Relaxed structures: Fm-3m Mg2Ge(110) on P3m1 CuScS2(11-20)

4 cells of Mg2Ge(110) on 3 of CuScS2(11-20), with [001] along [1-100]; the film is strained by +1.7% and +0.0% in the plane and −0.3% along its normal. The learned potential PET-MAD placed the film on the substrate, for up to three pairs of terminations. DFT then relaxed up to 6 Å on each side of the interface, with the rest of the substrate held and the rest of the film rigid, and the same atoms of each slab alone.

The interface (36 Cu, 40 Ge, 80 Mg, 72 S and 36 Sc atoms), relaxed in r2SCAN+rVV10:
264
Lattice="0 6.4514 0 -17.9472 0 0 0 0 56" pbc="T T F"
S -15.703 3.056 6.535
S -9.72 3.056 6.535
S -3.738 3.056 6.535
S -12.995 5.465 6.609
S -7.013 5.465 6.609
S -1.03 5.465 6.609
Sc -14.409 1.044 6.984
Sc -8.426 1.044 6.984
Sc -2.444 1.044 6.984
Cu -17.715 3.691 7.196
Cu -11.732 3.691 7.196
Cu -5.75 3.691 7.196
Sc -14.449 4.257 8.364
Sc -8.466 4.257 8.364
Sc -2.484 4.257 8.364
S -12.825 2.169 8.531
S -6.843 2.169 8.531
S -0.861 2.169 8.531
Cu -12.075 6.39 8.482
Cu -6.093 6.39 8.482
Cu -0.111 6.39 8.482
S -15.807 6.4 8.62
S -9.824 6.4 8.62
S -3.842 6.4 8.62
S -15.737 3.226 10.387
Cu -12 3.249 10.421
S -9.754 3.226 10.387
Cu -6.017 3.249 10.421
S -3.772 3.226 10.387
Cu -0.035 3.249 10.421
S -12.894 5.377 10.412
S -6.911 5.377 10.412
S -0.929 5.377 10.412
Sc -14.412 1.073 10.464
Sc -8.43 1.073 10.464
Sc -2.447 1.073 10.464
S -15.767 0 12.261
Cu -12.035 0 12.261
S -9.785 0 12.261
Cu -6.053 0 12.261
S -3.802 0 12.261
Cu -0.07 0 12.261
S -12.864 2.151 12.261
S -6.881 2.151 12.261
S -0.899 2.151 12.261
Sc -14.418 4.301 12.261
Sc -8.435 4.301 12.261
Sc -2.453 4.301 12.261
Sc -14.418 1.075 14.124
Sc -8.435 1.075 14.124
Sc -2.453 1.075 14.124
S -15.767 3.226 14.124
Cu -12.035 3.226 14.124
S -9.785 3.226 14.124
Cu -6.053 3.226 14.124
S -3.802 3.226 14.124
Cu -0.07 3.226 14.124
S -12.864 5.376 14.124
S -6.881 5.376 14.124
S -0.899 5.376 14.124
S -15.767 0 15.986
Cu -12.035 0 15.986
S -9.785 0 15.986
Cu -6.053 0 15.986
S -3.802 0 15.986
Cu -0.07 0 15.986
S -12.864 2.151 15.986
S -6.881 2.151 15.986
S -0.899 2.151 15.986
Sc -14.418 4.301 15.986
Sc -8.435 4.301 15.986
Sc -2.453 4.301 15.986
Sc -14.418 1.075 17.848
Sc -8.435 1.075 17.848
Sc -2.453 1.075 17.848
S -15.767 3.226 17.848
Cu -12.035 3.226 17.848
S -9.785 3.226 17.848
Cu -6.053 3.226 17.848
S -3.802 3.226 17.848
Cu -0.07 3.226 17.848
S -12.864 5.376 17.848
S -6.881 5.376 17.848
S -0.899 5.376 17.848
S -15.767 0 19.711
Cu -12.035 0 19.711
S -9.785 0 19.711
Cu -6.053 0 19.711
S -3.802 0 19.711
Cu -0.07 0 19.711
S -12.864 2.151 19.711
S -6.881 2.151 19.711
S -0.899 2.151 19.711
Sc -14.418 4.301 19.711
Sc -8.435 4.301 19.711
Sc -2.453 4.301 19.711
Sc -14.418 1.075 21.573
Sc -8.435 1.075 21.573
Sc -2.453 1.075 21.573
S -15.767 3.226 21.573
Cu -12.035 3.226 21.573
S -9.785 3.226 21.573
Cu -6.053 3.226 21.573
S -3.802 3.226 21.573
Cu -0.07 3.226 21.573
S -12.864 5.376 21.573
S -6.881 5.376 21.573
S -0.899 5.376 21.573
S -15.769 0.034 23.448
Cu -0.071 0.009 23.429
Cu -11.995 0.065 23.386
S -6.876 2.145 23.44
S -12.901 2.177 23.411
S -0.88 2.163 23.448
Sc -14.456 4.336 23.392
Sc -8.387 4.28 23.404
Sc -2.435 4.293 23.4
S -9.755 6.42 23.416
S -3.798 6.425 23.422
Cu -6.06 6.427 23.481
S -9.823 3.221 25.2
S -3.817 3.216 25.237
S -12.876 5.379 25.192
Sc -2.457 1.077 25.285
Sc -14.412 1.163 25.319
Cu -12.055 3.193 25.315
S -0.858 5.38 25.284
Sc -8.474 1.069 25.351
Cu -6.06 3.163 25.404
Cu -0.101 3.155 25.444
S -15.791 3.285 25.358
S -6.848 5.394 25.384
Cu -11.794 0.444 26.354
Sc -2.406 4.347 26.949
Sc -8.475 4.245 26.998
Sc -14.268 4.43 27.015
S -7.029 2.071 27.118
S -9.823 0.046 27.202
S -3.678 0.057 27.225
S -15.801 0.191 27.235
S -1.09 2.055 27.199
S -12.892 2.19 27.162
Cu -5.533 5.148 27.272
Cu -17.625 5.327 27.264
Mg -16.909 2.191 28.678
Mg -11.241 5.926 29.248
Mg -11.538 2.816 29.282
Mg -2.461 2.696 29.43
Ge -4.749 4.212 29.389
Ge -0.406 4.514 29.38
Mg -6.973 2.683 29.471
Ge -13.56 4.539 29.534
Mg -7.038 5.82 29.473
Mg -2.695 5.983 29.488
Ge -9.187 4.172 29.597
Mg -15.893 5.68 29.563
Ge -16.009 1.218 31.45
Ge -11.465 1.138 31.523
Mg -13.774 2.812 31.497
Ge -7.001 1.011 31.618
Ge -2.529 1.173 31.604
Mg -4.808 2.663 31.637
Mg -0.218 2.86 31.573
Mg -4.778 5.894 31.634
Mg -13.677 6.085 31.631
Mg -0.273 6.092 31.598
Mg -9.236 2.626 31.692
Mg -9.279 5.877 31.661
Mg -11.521 2.745 33.798
Mg -15.972 2.754 33.8
Mg -2.502 2.769 33.84
Ge -13.75 4.367 33.842
Ge -0.278 4.381 33.829
Mg -15.984 5.99 33.784
Mg -11.496 5.957 33.83
Mg -2.518 5.961 33.843
Mg -7.008 2.713 33.853
Ge -9.251 4.322 33.893
Ge -4.756 4.325 33.852
Mg -7.014 5.906 33.864
Ge -15.982 1.124 36.071
Ge -11.495 1.124 36.071
Ge -7.009 1.124 36.071
Ge -2.522 1.124 36.071
Mg -13.739 2.737 36.071
Mg -9.252 2.737 36.071
Mg -4.765 2.737 36.071
Mg -0.279 2.737 36.071
Mg -13.739 5.963 36.071
Mg -9.252 5.963 36.071
Mg -4.765 5.963 36.071
Mg -0.279 5.963 36.071
Mg -15.982 2.737 38.307
Mg -11.495 2.737 38.307
Mg -7.009 2.737 38.307
Mg -2.522 2.737 38.307
Ge -13.739 4.35 38.307
Ge -9.252 4.35 38.307
Ge -4.765 4.35 38.307
Ge -0.279 4.35 38.307
Mg -15.982 5.963 38.307
Mg -11.495 5.963 38.307
Mg -7.009 5.963 38.307
Mg -2.522 5.963 38.307
Ge -15.982 1.124 40.544
Ge -11.495 1.124 40.544
Ge -7.009 1.124 40.544
Ge -2.522 1.124 40.544
Mg -13.739 2.737 40.544
Mg -9.252 2.737 40.544
Mg -4.765 2.737 40.544
Mg -0.279 2.737 40.544
Mg -13.739 5.963 40.544
Mg -9.252 5.963 40.544
Mg -4.765 5.963 40.544
Mg -0.279 5.963 40.544
Mg -15.982 2.737 42.781
Mg -11.495 2.737 42.781
Mg -7.009 2.737 42.781
Mg -2.522 2.737 42.781
Ge -13.739 4.35 42.781
Ge -9.252 4.35 42.781
Ge -4.765 4.35 42.781
Ge -0.279 4.35 42.781
Mg -15.982 5.963 42.781
Mg -11.495 5.963 42.781
Mg -7.009 5.963 42.781
Mg -2.522 5.963 42.781
Ge -15.982 1.124 45.017
Ge -11.495 1.124 45.017
Ge -7.009 1.124 45.017
Ge -2.522 1.124 45.017
Mg -13.739 2.737 45.017
Mg -9.252 2.737 45.017
Mg -4.765 2.737 45.017
Mg -0.279 2.737 45.017
Mg -13.739 5.963 45.017
Mg -9.252 5.963 45.017
Mg -4.765 5.963 45.017
Mg -0.279 5.963 45.017
Mg -15.981 2.714 47.272
Mg -11.494 2.714 47.272
Mg -7.007 2.714 47.272
Mg -2.521 2.714 47.272
Ge -13.739 4.35 47.313
Ge -9.252 4.35 47.313
Ge -4.766 4.35 47.313
Ge -0.279 4.35 47.313
Mg -15.982 5.986 47.271
Mg -11.495 5.986 47.271
Mg -7.008 5.986 47.271
Mg -2.522 5.986 47.271
Mg -13.738 2.589 49.412
Mg -9.252 2.589 49.412
Mg -4.765 2.589 49.412
Mg -0.278 2.589 49.412
Mg -13.738 6.108 49.415
Mg -9.251 6.108 49.415
Mg -4.765 6.108 49.415
Mg -0.278 6.108 49.415
Ge -15.981 1.125 49.498
Ge -11.495 1.125 49.498
Ge -7.008 1.125 49.498
Ge -2.521 1.125 49.498

The strained slab of Fm-3m Mg2Ge(110) alone (40 Ge and 80 Mg atoms), relaxed in r2SCAN+rVV10:
120
Lattice="0 6.4514 0 -17.9472 0 0 0 0 33.6" pbc="T T F"
Ge -13.72 4.359 6.701
Ge -9.233 4.359 6.701
Ge -4.746 4.359 6.701
Ge -0.26 4.359 6.701
Mg -15.963 2.89 6.816
Mg -11.477 2.89 6.816
Mg -6.99 2.89 6.816
Mg -2.503 2.89 6.816
Mg -15.963 5.828 6.816
Mg -11.476 5.828 6.816
Mg -6.99 5.828 6.816
Mg -2.503 5.828 6.816
Ge -15.963 1.133 8.912
Ge -11.477 1.133 8.912
Ge -6.99 1.133 8.912
Ge -2.503 1.133 8.912
Mg -13.72 2.773 8.956
Mg -9.233 2.773 8.956
Mg -4.747 2.773 8.956
Mg -0.26 2.773 8.956
Mg -13.72 5.945 8.956
Mg -9.233 5.945 8.956
Mg -4.747 5.945 8.956
Mg -0.26 5.945 8.956
Mg -15.964 2.758 11.196
Mg -11.477 2.758 11.196
Mg -6.991 2.758 11.196
Mg -2.504 2.758 11.196
Ge -13.721 4.359 11.229
Ge -9.234 4.359 11.229
Ge -4.747 4.359 11.229
Ge -0.261 4.359 11.229
Mg -15.964 5.96 11.196
Mg -11.478 5.96 11.196
Mg -6.991 5.96 11.196
Mg -2.504 5.96 11.196
Ge -15.965 1.133 13.436
Ge -11.479 1.133 13.436
Ge -6.992 1.133 13.436
Ge -2.505 1.133 13.436
Mg -13.722 2.746 13.436
Mg -9.235 2.746 13.436
Mg -4.748 2.746 13.436
Mg -0.262 2.746 13.436
Mg -13.722 5.972 13.436
Mg -9.235 5.972 13.436
Mg -4.748 5.972 13.436
Mg -0.262 5.972 13.436
Mg -15.965 2.746 15.672
Mg -11.479 2.746 15.672
Mg -6.992 2.746 15.672
Mg -2.505 2.746 15.672
Ge -13.722 4.359 15.672
Ge -9.235 4.359 15.672
Ge -4.748 4.359 15.672
Ge -0.262 4.359 15.672
Mg -15.965 5.972 15.672
Mg -11.479 5.972 15.672
Mg -6.992 5.972 15.672
Mg -2.505 5.972 15.672
Ge -15.965 1.133 17.909
Ge -11.479 1.133 17.909
Ge -6.992 1.133 17.909
Ge -2.505 1.133 17.909
Mg -13.722 2.746 17.909
Mg -9.235 2.746 17.909
Mg -4.748 2.746 17.909
Mg -0.262 2.746 17.909
Mg -13.722 5.972 17.909
Mg -9.235 5.972 17.909
Mg -4.748 5.972 17.909
Mg -0.262 5.972 17.909
Mg -15.965 2.746 20.145
Mg -11.479 2.746 20.145
Mg -6.992 2.746 20.145
Mg -2.505 2.746 20.145
Ge -13.722 4.359 20.145
Ge -9.235 4.359 20.145
Ge -4.748 4.359 20.145
Ge -0.262 4.359 20.145
Mg -15.965 5.972 20.145
Mg -11.479 5.972 20.145
Mg -6.992 5.972 20.145
Mg -2.505 5.972 20.145
Ge -15.965 1.133 22.382
Ge -11.479 1.133 22.382
Ge -6.992 1.133 22.382
Ge -2.505 1.133 22.382
Mg -13.722 2.746 22.382
Mg -9.235 2.746 22.382
Mg -4.748 2.746 22.382
Mg -0.262 2.746 22.382
Mg -13.722 5.972 22.382
Mg -9.235 5.972 22.382
Mg -4.748 5.972 22.382
Mg -0.262 5.972 22.382
Mg -15.964 2.724 24.637
Mg -11.477 2.724 24.637
Mg -6.99 2.724 24.637
Mg -2.503 2.724 24.637
Mg -15.965 5.995 24.636
Mg -11.478 5.995 24.636
Mg -6.992 5.995 24.636
Mg -2.505 5.995 24.636
Ge -13.722 4.359 24.678
Ge -9.235 4.359 24.678
Ge -4.748 4.359 24.678
Ge -0.262 4.359 24.678
Mg -13.721 2.598 26.776
Mg -9.234 2.598 26.776
Mg -4.748 2.598 26.776
Mg -0.261 2.598 26.776
Mg -13.721 6.117 26.779
Mg -9.234 6.117 26.779
Mg -4.748 6.117 26.779
Mg -0.261 6.117 26.779
Ge -15.964 1.134 26.862
Ge -11.477 1.134 26.862
Ge -6.991 1.134 26.862
Ge -2.504 1.134 26.862
